Relaxed structures: R-3m Bi(01-12) on P212121 As2O5(110)

4 cells of Bi(01-12) on 1 of As2O5(110), with [2-1-10] along [001]; the film is strained by +0.8% and −4.3% in the plane and +0.6% along its normal. The learned potential PET-MAD placed the film on the substrate, for up to three pairs of terminations. DFT then relaxed up to 6 Å on each side of the interface, with the rest of the substrate held and the rest of the film rigid, and the same atoms of each slab alone.

The interface (As40Bi32O100), relaxed in r2SCAN+rVV10:
172
Lattice="8.6553 0 0 0 9.6615 0 0 0 46.08" pbc="T T F"
As 5.027 3.077 6.741
O 1.196 4.072 6.897
O 4.504 1.377 6.95
O 7.207 9.406 7.04
O 2.134 1.734 7.882
O 6.436 3.095 7.891
O 3.886 3.859 7.856
As 2.171 3.48 8.018
O 4.54 8.834 8.099
As 3.484 0.615 8.182
O 8.64 6.269 8.162
O 1.417 6.356 8.319
As 6.296 8.984 8.29
O 2.105 9.096 8.3
O 6.478 7.388 8.911
As 1.75 7.778 9.316
As 6.751 3.48 9.513
O 6.401 0.535 9.555
O 3.821 1.266 9.722
O 8.39 3.088 9.68
O 2.134 3.974 9.671
O 6.548 5.15 9.769
As 7.805 6.527 9.795
O 0.22 8.078 9.936
O 2.932 7.307 10.41
O 5.683 2.778 10.612
O 0.345 5.558 10.748
As 5.22 0.954 10.84
As 0.849 3.838 10.956
O 4.782 8.909 11.103
O 1.446 2.078 11.157
O 7.186 7.247 11.326
O 2.224 9.386 11.81
O 6.615 0.807 11.997
As 3.501 8.086 12.046
O 2.156 4.392 12.146
O 4.537 6.582 12.14
O 4.162 1.667 12.17
As 2.481 1.356 12.263
O 8.301 3.447 12.256
As 6.199 6.658 12.526
O 2.111 7.181 12.911
O 6.438 5.05 12.958
As 1.872 5.573 13.343
As 6.784 1.234 13.611
O 3.959 8.81 13.601
O 0.206 5.641 13.72
O 6.478 7.888 13.678
O 8.449 0.879 13.758
O 2.217 1.84 13.845
As 7.803 4.154 13.831
O 6.505 2.867 14.026
O 2.88 5.011 14.575
O 5.776 0.5 14.75
O 0.368 3.299 14.843
As 5.18 8.419 14.866
As 0.852 1.588 15.07
O 4.696 6.708 15.093
O 1.448 9.507 15.186
O 7.207 4.996 15.361
O 2.177 7.14 15.91
As 3.476 5.853 16.105
O 6.545 8.167 16.091
O 4.534 4.366 16.215
O 4.122 9.128 16.178
O 8.287 1.197 16.335
O 2.151 2.118 16.258
As 2.456 8.773 16.325
As 6.199 4.434 16.593
O 6.438 2.826 17.025
O 2.111 4.957 16.978
As 1.872 3.349 17.41
O 6.478 5.665 17.745
O 3.959 6.586 17.667
As 6.784 8.671 17.678
O 0.206 3.418 17.787
O 8.449 8.316 17.825
As 7.803 1.93 17.898
O 2.217 9.277 17.912
O 6.505 0.643 18.093
O 2.88 2.787 18.642
O 5.776 7.938 18.817
O 0.368 1.075 18.91
As 5.18 6.195 18.933
As 0.852 9.026 19.137
O 4.696 4.484 19.16
O 1.448 7.283 19.253
O 7.207 2.773 19.428
O 2.177 4.916 19.977
As 3.476 3.629 20.172
O 6.545 5.943 20.158
O 4.122 6.904 20.245
O 4.534 2.142 20.282
O 2.151 9.556 20.325
As 2.456 6.55 20.392
O 8.287 8.635 20.402
As 6.199 2.21 20.66
O 2.111 2.734 21.044
O 6.438 0.602 21.092
As 1.878 1.124 21.485
O 3.964 4.38 21.72
As 6.822 6.44 21.731
O 0.207 1.2 21.846
O 6.475 3.408 21.833
O 8.504 6.142 21.801
O 2.289 7.048 21.988
As 7.804 9.374 21.958
O 6.535 8.06 22.18
O 2.887 0.576 22.715
O 5.833 5.686 22.87
O 0.423 8.553 22.92
As 5.155 3.964 22.995
As 0.898 6.858 23.134
O 4.629 2.288 23.226
O 1.392 5.099 23.359
O 7.208 0.51 23.532
O 2.091 2.737 23.971
O 8.16 6.471 24.243
As 3.404 1.451 24.288
O 6.455 3.681 24.286
O 4.071 4.738 24.279
As 2.429 4.33 24.433
O 4.548 0.018 24.491
O 2.047 7.327 24.464
As 6.224 0.147 24.845
O 2.011 0.51 25.057
O 6.331 8.184 25.465
As 1.854 8.588 25.642
As 7.747 7.157 25.738
O 3.804 2.27 25.773
As 6.662 4.245 25.848
O 0.099 8.643 25.863
O 8.35 3.894 25.985
O 6.571 1.212 26.062
O 2.174 4.737 26.082
O 6.451 5.936 26.093
O 0.159 6.404 26.965
O 2.711 8.251 26.98
O 5.82 3.66 27.147
As 0.751 4.714 27.197
Bi 4.843 1.676 27.575
Bi 3.711 3.997 29.431
Bi 4.093 8.574 29.473
Bi 8.143 8.812 29.458
Bi 1.6 1.834 29.69
Bi 1.763 6.751 29.723
Bi 6.256 6.44 29.769
Bi 7.199 2.846 29.998
Bi 4.085 4.057 32.485
Bi 8.393 8.901 32.488
Bi 4.135 9.066 32.48
Bi 1.872 1.452 32.695
Bi 6.322 1.474 32.681
Bi 8.417 4.205 32.675
Bi 1.957 6.273 32.772
Bi 6.201 6.279 32.813
Bi 4.108 3.97 35.997
Bi 8.436 3.97 35.997
Bi 4.108 8.801 35.997
Bi 8.436 8.801 35.997
Bi 1.942 1.852 36.107
Bi 6.269 1.852 36.107
Bi 1.942 6.682 36.107
Bi 6.269 6.682 36.107
Bi 4.103 4.228 39.051
Bi 8.43 4.228 39.051
Bi 4.103 9.059 39.051
Bi 8.43 9.059 39.051
Bi 1.939 1.474 39.22
Bi 6.267 1.474 39.22
Bi 1.939 6.305 39.22
Bi 6.267 6.305 39.22

The strained slab of R-3m Bi(01-12) alone (Bi32), relaxed in r2SCAN+rVV10:
32
Lattice="8.6553 0 0 0 9.6615 0 0 0 23.04" pbc="T T F"
Bi 4.195 3.881 6.583
Bi 8.523 3.881 6.583
Bi 4.195 8.712 6.583
Bi 8.523 8.712 6.583
Bi 2.031 1.826 6.959
Bi 6.359 1.826 6.959
Bi 2.031 6.657 6.959
Bi 6.359 6.657 6.959
Bi 4.197 4.208 9.663
Bi 8.525 4.208 9.663
Bi 4.197 9.039 9.663
Bi 8.525 9.039 9.663
Bi 2.033 1.478 10.007
Bi 6.361 1.478 10.007
Bi 2.033 6.309 10.007
Bi 6.361 6.309 10.007
Bi 4.195 3.949 13.189
Bi 8.522 3.949 13.189
Bi 4.195 8.779 13.189
Bi 8.522 8.779 13.189
Bi 2.028 1.83 13.299
Bi 6.355 1.83 13.299
Bi 2.028 6.661 13.299
Bi 6.355 6.661 13.299
Bi 4.189 4.207 16.243
Bi 8.517 4.207 16.243
Bi 4.189 9.037 16.243
Bi 8.517 9.037 16.243
Bi 2.025 1.452 16.412
Bi 6.353 1.452 16.412
Bi 2.025 6.283 16.412
Bi 6.353 6.283 16.412
